Relaxed point defects in Sc2Se2S (C2/m)

Each is one defect in a periodic cell, named by the atoms that it adds and removes. Nearby atoms may have rearranged, and its site needn't be the most stable one. Unless it was free, the lattice is the bulk crystal's, which may come from another functional.

One interstitial Ni atom (NiS20Sc40Se40), relaxed in r2SCAN:
101
Lattice="4.5927 -11.4581 6.208 4.5927 11.4581 6.208 -11.7181 -5.7291 6.1687" pbc="T T T"
Se 1.098 -1.884 1.56
Se 1.095 1.881 1.556
Ni -0.1 -0.002 2.448
Se 0.254 -3.855 4.613
Se -6.264 -3.841 4.606
Se -3.016 -1.885 4.628
Se 0.254 3.858 4.61
S -2.929 -5.736 4.741
S 0.268 -0.001 4.686
Sc 1.329 1.871 6.149
Sc 1.378 -9.592 6.227
Sc -1.902 -7.598 6.188
Sc -5.161 -5.731 6.159
Sc 1.353 -5.728 6.192
Sc -8.436 -3.863 6.166
Sc -1.914 -3.867 6.182
Sc -5.181 -1.866 6.184
Sc 1.331 -1.869 6.153
Sc -1.932 0.001 6.195
Sc -1.914 3.869 6.178
Sc 1.355 5.73 6.187
S -7.375 -5.729 7.583
S -0.882 -5.727 7.623
S 5.637 -5.725 7.641
S -4.154 0.001 7.623
S 2.346 0.003 7.582
S -0.874 5.731 7.613
S 5.643 5.728 7.638
S 2.433 -11.458 7.704
Se -7.344 -9.574 7.731
Se -4.077 -7.612 7.739
Se -4.082 -3.851 7.741
Se -7.352 -1.886 7.741
Se -0.819 -1.883 7.744
Se -0.82 1.884 7.741
Se -4.077 3.851 7.744
Se -0.813 -9.576 7.761
Se 2.449 -7.605 7.769
Se 2.432 -3.839 7.751
Se 5.699 -1.879 7.773
Se 5.7 1.881 7.771
Se 2.436 3.84 7.751
Se 2.45 7.603 7.766
Sc -6.137 -11.455 9.273
Sc 0.375 -11.458 9.305
Sc -9.298 -5.729 9.261
Sc -2.877 -5.729 9.279
Sc 3.646 -5.707 9.294
Sc -6.142 0 9.277
Sc 0.384 0.002 9.278
Sc -2.849 5.731 9.269
Sc 3.652 5.709 9.291
Se -4.935 -13.339 10.814
Se -4.935 -9.576 10.814
Se 1.576 -9.57 10.833
Se -8.184 -7.619 10.811
Se -1.677 -7.606 10.825
Se -8.185 -3.835 10.808
Se -1.676 -3.846 10.819
Se 4.86 -3.837 10.838
Se -4.933 -1.877 10.813
Se 1.598 -1.871 10.823
Se -4.936 1.886 10.811
Se 1.597 1.877 10.823
Se -1.668 3.844 10.812
Se 4.861 3.842 10.843
S -8.132 -11.452 10.924
S -4.869 -5.727 10.939
S -8.132 -0.006 10.926
S -1.604 0 10.94
S -4.837 5.728 10.902
S -1.615 -11.457 10.954
S 1.656 -5.72 10.951
S 4.949 0.001 11.006
Sc -7.111 -13.317 12.364
Sc -3.847 -11.458 12.382
Sc -7.108 -9.594 12.372
Sc -0.589 -9.589 12.392
Sc -3.846 -7.589 12.383
Sc -7.103 -5.727 12.373
Sc -0.578 -5.725 12.386
Sc -3.845 -3.864 12.38
Sc 2.688 -3.856 12.389
Sc -7.104 -1.863 12.373
Sc -0.575 -1.861 12.381
Sc 5.972 -1.865 12.436
Sc -3.84 0.002 12.375
Sc 2.692 0.001 12.401
Sc -7.11 1.862 12.362
Sc -0.577 1.863 12.38
Sc -3.84 3.863 12.375
S -2.816 -5.725 13.819
S 0.449 0.002 13.823
Se -2.757 -9.578 13.948
Se 0.518 -3.845 13.947
Se -2.746 -1.878 13.941
Se 3.78 -1.883 13.969
Sc -4.814 -5.727 15.471
Se -3.623 -7.631 16.988
Se -3.624 -3.822 16.987
Sc -2.452 -5.728 18.44
